Relaxed structures: P213 ZrOS(110) on F-43m AlAs(110)

1 cell of ZrOS(110) on 2 of AlAs(110), with [001] along [001]; the film is strained by −0.7% and −0.7% in the plane and +0.9% along its normal. The learned potential PET-MAD placed the film on the substrate, for up to three pairs of terminations. DFT then relaxed up to 6 Å on each side of the interface, with the rest of the substrate held and the rest of the film rigid, and the same atoms of each slab alone.

The interface (18 Al, 18 As, 20 O, 20 S and 20 Zr atoms), relaxed in r2SCAN+rVV10:
96
Lattice="0 5.6672 0 -8.0146 0 0 0 0 50.4" pbc="T T F"
As -6.015 4.08 6.546
As -2.008 4.08 6.546
Al -4.011 5.238 7.225
Al -0.003 5.238 7.225
Al -6.01 2.849 8.668
Al -2.003 2.849 8.668
As -4.008 1.425 8.781
As -0.001 1.425 8.781
As -6.01 4.222 10.744
As -2.003 4.222 10.744
Al -8.013 5.653 10.784
Al -4.006 5.653 10.784
As -4.007 1.417 12.767
As 0 1.417 12.767
Al -6.011 2.834 12.767
Al -2.004 2.834 12.767
Al -4.007 0 14.77
Al 0 0 14.77
As -6.011 4.25 14.77
As -2.004 4.25 14.77
As -4.007 1.417 16.774
As 0 1.417 16.774
Al -6.011 2.834 16.774
Al -2.004 2.834 16.774
Al -0.01 0.026 18.801
As -1.982 4.239 18.787
As -6.023 4.266 18.753
Al -3.986 5.646 18.767
As -3.973 1.482 20.715
Al -6.059 2.756 20.672
Al -1.934 2.862 20.818
As -0.014 1.313 20.894
Al -4.103 0.008 22.617
As -5.936 4.147 22.63
As -2.072 4.335 22.862
Al -7.892 5.533 23.09
S -0.154 2.01 24.194
S -4.647 1.224 24.62
O -7.5 4.981 24.899
Zr -2.62 2.71 24.996
Zr -6.164 3.479 25.325
O -4.122 4.003 25.552
O -2.111 1.009 26.114
Zr -0.089 0.614 26.344
O -6.831 2.17 26.849
S -1.461 3.943 26.939
Zr -3.572 5.475 26.897
S -6.11 4.942 27.536
S -4.105 2.108 28.219
S -0.77 1.162 28.922
Zr -6.673 2.649 28.87
O -3.356 5.004 28.915
Zr -2.104 3.448 29.501
O -0.095 3.937 29.676
O -6.117 1.105 30.171
Zr -4.109 0.613 30.363
O -2.862 2.171 30.937
S -5.442 3.992 30.945
Zr -7.548 5.482 30.95
S -2.108 4.941 31.608
S -0.102 2.102 32.304
S -4.774 1.158 32.968
Zr -2.67 2.649 32.962
O -7.363 5 32.975
Zr -6.113 3.447 33.551
O -4.103 3.937 33.747
O -2.11 1.105 34.242
Zr -0.101 0.613 34.433
O -6.87 2.171 35.008
S -1.435 3.992 35.016
Zr -3.54 5.482 35.021
S -6.115 4.941 35.679
S -4.109 2.102 36.375
S -0.767 1.158 37.039
Zr -6.678 2.649 37.033
O -3.355 5 37.046
Zr -2.106 3.447 37.622
O -0.095 3.937 37.818
O -6.117 1.105 38.313
Zr -4.109 0.613 38.504
O -2.847 2.175 39.074
S -5.446 3.987 39.084
Zr -7.523 5.463 39.097
S -2.098 4.965 39.789
S -0.114 2.104 40.414
S -4.754 1.168 41.05
Zr -2.611 2.657 41.091
O -7.351 5.007 41.146
Zr -6.193 3.403 41.818
O -4.122 3.841 41.828
Zr -0.095 0.639 42.539
O -2.14 1.295 42.555
Zr -3.596 5.451 42.867
O -6.992 2.143 43.102
S -1.528 4.204 43.392
S -5.874 5.047 43.877

The strained slab of P213 ZrOS(110) alone (20 O, 20 S and 20 Zr atoms), relaxed in r2SCAN+rVV10:
60
Lattice="0 5.6672 0 -8.0146 0 0 0 0 33.6" pbc="T T F"
S -0.336 2.174 6.934
S -4.678 1.309 7.398
O -7.221 4.93 7.692
Zr -2.604 2.546 7.923
Zr -6.112 3.415 8.246
O -4.069 4.057 8.262
Zr -0.01 0.517 8.965
O -2.087 0.961 8.981
O -6.856 2.118 9.646
S -1.437 3.947 9.74
Zr -3.588 5.428 9.707
S -6.089 4.891 10.383
S -4.1 2.083 11.005
S -0.751 1.111 11.706
Zr -6.684 2.588 11.685
O -3.348 4.961 11.724
Zr -2.084 3.404 12.305
O -0.083 3.892 12.481
O -6.105 1.06 12.976
Zr -4.097 0.568 13.167
O -2.85 2.126 13.742
S -5.431 3.946 13.75
Zr -7.536 5.437 13.755
S -2.096 4.896 14.412
S -0.09 2.057 15.108
S -4.763 1.112 15.773
Zr -2.659 2.604 15.767
O -7.351 4.954 15.78
Zr -6.101 3.402 16.356
O -4.091 3.892 16.552
O -2.098 1.06 17.047
Zr -0.089 0.568 17.238
O -6.858 2.126 17.813
S -1.423 3.946 17.821
Zr -3.529 5.437 17.826
S -6.103 4.896 18.483
S -4.097 2.057 19.179
S -0.755 1.112 19.844
Zr -6.666 2.604 19.838
O -3.344 4.954 19.851
Zr -2.094 3.402 20.427
O -0.083 3.892 20.623
O -6.105 1.06 21.118
Zr -4.097 0.568 21.309
O -2.836 2.13 21.879
S -5.434 3.942 21.889
Zr -7.511 5.417 21.901
S -2.086 4.92 22.594
S -0.102 2.058 23.219
S -4.742 1.123 23.854
Zr -2.599 2.612 23.896
O -7.339 4.961 23.951
Zr -6.181 3.358 24.623
O -4.11 3.796 24.633
Zr -0.083 0.594 25.344
O -2.128 1.25 25.36
Zr -3.585 5.406 25.672
O -6.98 2.097 25.906
S -1.516 4.159 26.197
S -5.862 5.002 26.682
